Relaxed structures: F-43m ZrCoBi(110) on C2/m BaBiO3(111)

2 cells of ZrCoBi(110) on 1 of BaBiO3(111), with [001] along [1-10]; the film is strained by +0.0% and −0.7% in the plane and +0.3% along its normal. The learned potential PET-MAD placed the film on the substrate, for up to three pairs of terminations. DFT then relaxed up to 6 Å on each side of the interface, with the rest of the substrate held and the rest of the film rigid, and the same atoms of each slab alone.

The interface (16 Ba, 38 Bi, 22 Co, 48 O and 22 Zr atoms), relaxed in r2SCAN+rVV10:
146
Lattice="6.1297 0 0 0.0374 8.7178 0 0 0 61.44" pbc="T T F"
O 1.384 8.537 6.714
O 5.198 4.206 6.769
Bi 3.339 4.167 7.602
Ba 0.077 1.999 7.673
O 3.271 1.897 7.803
Ba 0.174 6.297 7.761
Bi 3.009 8.537 7.909
O 3.076 6.429 7.965
O 4.96 8.492 8.7
O 1.153 3.945 9.169
O 4.202 4.19 9.592
O 1.972 8.65 9.689
O 0.086 6.284 10.598
Ba 2.96 2.105 10.824
Bi 6.025 4.185 10.786
Ba 2.962 6.267 10.817
Bi 6.055 8.528 10.812
O 5.798 2.1 11.031
O 1.617 4.171 12.033
O 4.225 8.228 12.175
O 4.783 4.508 12.5
O 1.262 8.565 12.641
O 3.197 1.941 13.618
Ba 6.014 1.996 13.85
Bi 2.973 4.204 13.876
Ba 6.062 6.412 13.902
Bi 2.992 8.563 13.876
O 2.749 6.466 14.133
O 4.723 8.56 15.111
O 1.164 3.9 15.252
O 1.721 0.18 15.577
O 4.33 4.237 15.718
O 0.173 6.331 16.696
Ba 2.99 6.386 16.927
Ba 3.001 2.084 16.979
Bi 6.06 4.235 16.953
Bi 6.079 8.594 16.953
O 5.818 2.139 17.211
O 1.661 4.233 18.188
O 4.269 8.29 18.329
O 4.827 4.57 18.654
O 1.306 8.627 18.796
O 3.241 2.003 19.773
Ba 6.058 2.058 20.004
Bi 3.017 4.266 20.031
Bi 3.036 8.625 20.031
Ba 6.106 6.474 20.057
O 2.793 6.528 20.288
O 4.767 8.622 21.265
O 1.208 3.962 21.407
O 1.765 0.242 21.732
O 4.374 4.299 21.873
O 0.217 6.393 22.851
Ba 3.045 2.146 23.134
Bi 6.104 4.297 23.108
Ba 3.034 6.447 23.082
Bi 6.123 8.656 23.108
O 5.862 2.201 23.365
O 1.705 4.295 24.343
O 4.314 8.351 24.484
O 4.871 4.632 24.809
O 1.35 8.689 24.95
O 3.349 2.148 26.067
Ba 6.116 2.185 26.11
Bi 3.048 4.331 26.148
Ba 6.156 6.58 26.216
Bi 3.043 8.657 26.206
O 2.614 6.479 26.573
O 1.271 3.915 27.786
O 1.091 0.529 27.915
O 4.445 4.299 28.251
O 4.364 8.617 28.622
O 0.224 6.496 28.944
Ba 2.993 2.141 28.965
Ba 3.061 6.432 29.129
Bi 6.129 4.4 29.459
Bi 0.05 8.581 29.574
O 5.139 2.227 30.538
O 4.329 5.164 31.339
O 4.764 8.468 31.886
Zr 4.821 1.81 32.361
Co 3.196 4.247 32.631
Zr 4.753 6.556 32.649
Bi 1.776 2.092 32.712
Bi 1.622 6.445 32.667
Co 3.079 8.578 32.872
Co 0.099 2.07 34.84
Bi 4.676 4.192 34.797
Zr 1.605 4.265 34.85
Co 0.051 6.409 34.891
Zr 1.574 8.601 34.884
Bi 4.663 8.645 34.995
Co 3.159 4.245 37.04
Bi 1.607 2.078 37.06
Zr 4.676 2.099 37.077
Bi 1.618 6.428 37.067
Zr 4.68 6.395 37.056
Co 3.155 8.611 37.105
Bi 4.677 4.251 39.25
Bi 4.696 8.61 39.25
Co 0.073 2.07 39.252
Zr 1.612 4.251 39.252
Co 0.091 6.429 39.252
Zr 1.63 8.61 39.252
Bi 1.603 2.071 41.437
Zr 4.667 2.071 41.438
Co 3.147 4.25 41.438
Bi 1.621 6.43 41.437
Zr 4.686 6.43 41.438
Co 3.166 8.608 41.438
Co 0.073 2.07 43.625
Zr 1.612 4.251 43.625
Bi 4.677 4.251 43.623
Co 0.091 6.429 43.625
Zr 1.63 8.61 43.625
Bi 4.696 8.61 43.623
Bi 1.603 2.071 45.81
Zr 4.667 2.071 45.812
Co 3.147 4.25 45.812
Bi 1.621 6.43 45.81
Zr 4.686 6.43 45.812
Co 3.166 8.608 45.812
Co 0.073 2.07 47.999
Zr 1.612 4.251 47.999
Bi 4.677 4.251 47.997
Co 0.091 6.429 47.999
Zr 1.63 8.61 47.999
Bi 4.696 8.61 47.997
Zr 4.651 2.071 50.147
Zr 4.669 6.43 50.147
Bi 1.587 2.072 50.196
Co 3.144 4.247 50.151
Bi 1.606 6.431 50.196
Co 3.162 8.606 50.151
Bi 4.706 4.253 52.281
Bi 4.724 8.612 52.281
Co 0.034 2.069 52.38
Zr 1.633 4.248 52.429
Co 0.053 6.428 52.38
Zr 1.652 8.607 52.429
Co 3.128 4.249 54.328
Co 3.146 8.608 54.328
Zr 4.631 2.075 54.386
Zr 4.649 6.434 54.386
Bi 1.549 2.072 54.763
Bi 1.568 6.431 54.763

The strained slab of F-43m ZrCoBi(110) alone (22 Bi, 22 Co and 22 Zr atoms), relaxed in r2SCAN+rVV10:
66
Lattice="6.1297 0 0 0.0374 8.7178 0 0 0 35.84" pbc="T T F"
Bi 1.493 2.078 6.742
Bi 1.512 6.437 6.742
Zr 4.59 2.075 7.153
Co 3.143 4.255 7.199
Zr 4.609 6.434 7.153
Co 3.162 8.614 7.199
Co 0.048 2.072 9.142
Zr 1.686 4.252 9.105
Co 0.066 6.431 9.142
Zr 1.705 8.611 9.105
Bi 4.752 4.255 9.25
Bi 4.771 8.614 9.25
Bi 1.613 2.075 11.334
Bi 1.632 6.434 11.334
Zr 4.675 2.074 11.384
Co 3.175 4.252 11.379
Zr 4.694 6.432 11.384
Co 3.193 8.611 11.379
Co 0.1 2.073 13.547
Zr 1.639 4.254 13.547
Bi 4.704 4.254 13.545
Co 0.119 6.432 13.547
Zr 1.658 8.613 13.547
Bi 4.723 8.613 13.545
Bi 1.63 2.074 15.732
Zr 4.695 2.074 15.734
Co 3.174 4.253 15.734
Bi 1.649 6.433 15.732
Zr 4.713 6.433 15.734
Co 3.193 8.611 15.734
Co 0.1 2.073 17.921
Zr 1.639 4.254 17.921
Bi 4.704 4.254 17.919
Co 0.119 6.432 17.921
Zr 1.658 8.613 17.921
Bi 4.723 8.613 17.919
Bi 1.63 2.074 20.106
Zr 4.695 2.074 20.108
Co 3.174 4.253 20.108
Bi 1.649 6.433 20.106
Zr 4.713 6.433 20.108
Co 3.193 8.611 20.108
Co 0.1 2.073 22.295
Zr 1.639 4.254 22.295
Bi 4.704 4.254 22.293
Co 0.119 6.432 22.295
Zr 1.658 8.613 22.295
Bi 4.723 8.613 22.293
Zr 4.678 2.074 24.443
Co 3.171 4.25 24.446
Zr 4.697 6.433 24.443
Co 3.19 8.609 24.446
Bi 1.615 2.075 24.492
Bi 1.633 6.434 24.492
Bi 4.733 4.256 26.577
Bi 4.752 8.615 26.577
Co 0.062 2.072 26.676
Zr 1.661 4.251 26.725
Co 0.08 6.431 26.676
Zr 1.679 8.61 26.725
Co 3.155 4.252 28.624
Co 3.174 8.611 28.624
Zr 4.658 2.078 28.681
Zr 4.677 6.437 28.681
Bi 1.577 2.075 29.059
Bi 1.596 6.434 29.059

The interface (16 Ba, 38 Bi, 22 Co, 48 O and 22 Zr atoms), relaxed in r2SCAN+rVV10:
146
Lattice="6.1297 0 0 0.0374 8.7178 0 0 0 61.44" pbc="T T F"
O 1.427 4.092 6.606
O 4.74 4.223 6.8
Ba 6.054 2.254 7.723
Bi 3.014 4.151 7.823
Ba 0.032 6.036 7.834
Bi 3.045 8.529 7.886
O 3.19 2.045 8.131
O 2.83 6.242 8.21
O 4.965 8.451 8.673
O 1.217 3.911 9.327
O 4.282 4.214 9.698
O 1.943 8.624 9.665
O 0.09 6.272 10.695
Bi 6.07 8.513 10.844
Ba 2.95 2.059 10.907
Bi 6.023 4.182 10.937
Ba 2.949 6.283 10.911
O 5.821 2.095 11.111
O 1.617 4.171 12.142
O 4.225 8.228 12.283
O 4.783 4.508 12.608
O 1.262 8.565 12.749
O 3.197 1.941 13.727
Ba 6.014 1.996 13.958
Bi 2.973 4.204 13.984
Ba 6.062 6.412 14.011
Bi 2.992 8.563 13.984
O 2.749 6.466 14.242
O 4.723 8.56 15.219
O 1.164 3.9 15.36
O 1.721 0.18 15.685
O 4.33 4.237 15.827
O 0.173 6.331 16.804
Ba 2.99 6.386 17.035
Ba 3.001 2.084 17.088
Bi 6.06 4.235 17.062
Bi 6.079 8.594 17.062
O 5.818 2.139 17.319
O 1.661 4.233 18.297
O 4.269 8.29 18.438
O 4.827 4.57 18.763
O 1.306 8.627 18.904
O 3.241 2.003 19.882
Ba 6.058 2.058 20.113
Bi 3.017 4.266 20.139
Bi 3.036 8.625 20.139
Ba 6.106 6.474 20.165
O 2.793 6.528 20.396
O 4.767 8.622 21.374
O 1.208 3.962 21.515
O 1.765 0.242 21.84
O 4.374 4.299 21.982
O 0.217 6.393 22.959
Ba 3.045 2.146 23.242
Bi 6.104 4.297 23.216
Ba 3.034 6.447 23.19
Bi 6.123 8.656 23.216
O 5.862 2.201 23.474
O 1.705 4.295 24.451
O 4.314 8.351 24.593
O 4.871 4.632 24.918
O 1.35 8.689 25.059
O 3.357 2.15 26.071
Ba 6.073 2.067 26.248
Ba 0.066 6.568 26.205
Bi 3.042 4.32 26.267
Bi 3.08 8.687 26.31
O 2.745 6.484 26.641
O 1.242 3.815 27.788
O 4.632 0.21 28.233
O 1.508 0.294 28.366
O 4.38 4.344 28.492
O 0.333 6.511 28.812
Ba 2.997 2.172 29.182
Ba 3.133 6.705 29.198
Bi 0.083 4.502 29.456
Bi 0.052 8.528 29.69
O 0.816 2.091 30.781
O 5.366 6.029 31.377
O 1.618 7.586 31.401
Zr 0.729 6.271 32.618
Zr 0.983 2.007 32.673
Bi 3.979 1.97 32.747
Co 2.451 8.577 32.793
Co 2.428 4.136 32.966
Bi 3.805 6.313 33.005
Bi 0.867 8.512 34.946
Co 5.404 1.96 35.013
Zr 3.848 4.091 35.017
Bi 0.774 4.16 34.996
Co 5.429 6.366 35
Zr 3.939 8.569 35.016
Zr 0.81 1.97 37.168
Bi 3.874 1.972 37.213
Co 2.342 4.151 37.191
Zr 0.837 6.346 37.178
Bi 3.901 6.332 37.178
Co 2.371 8.52 37.177
Co 5.406 1.977 39.368
Bi 0.82 4.155 39.366
Zr 3.886 4.155 39.368
Co 5.425 6.336 39.368
Bi 0.839 8.514 39.366
Zr 3.904 8.514 39.368
Zr 0.812 1.976 41.555
Bi 3.876 1.976 41.553
Co 2.35 4.157 41.555
Zr 0.83 6.335 41.555
Bi 3.895 6.335 41.553
Co 2.369 8.515 41.555
Co 5.406 1.977 43.742
Bi 0.82 4.155 43.74
Zr 3.886 4.155 43.742
Co 5.425 6.336 43.742
Bi 0.839 8.514 43.74
Zr 3.904 8.514 43.742
Zr 0.812 1.976 45.928
Bi 3.876 1.976 45.927
Co 2.35 4.157 45.928
Zr 0.83 6.335 45.928
Bi 3.895 6.335 45.927
Co 2.369 8.515 45.928
Co 5.406 1.977 48.115
Bi 0.82 4.155 48.114
Zr 3.886 4.155 48.115
Co 5.425 6.336 48.115
Bi 0.839 8.514 48.114
Zr 3.904 8.514 48.115
Zr 0.828 1.976 50.264
Bi 3.891 1.975 50.313
Co 2.354 4.159 50.267
Zr 0.847 6.335 50.264
Bi 3.91 6.333 50.313
Co 2.372 8.518 50.267
Bi 0.792 4.153 52.397
Bi 0.81 8.512 52.397
Co 5.445 1.978 52.496
Zr 3.864 4.158 52.546
Co 5.463 6.337 52.496
Zr 3.883 8.517 52.546
Co 2.37 4.157 54.444
Co 2.388 8.515 54.444
Zr 0.848 1.972 54.502
Zr 0.867 6.331 54.502
Bi 3.929 1.975 54.879
Bi 3.948 6.334 54.879
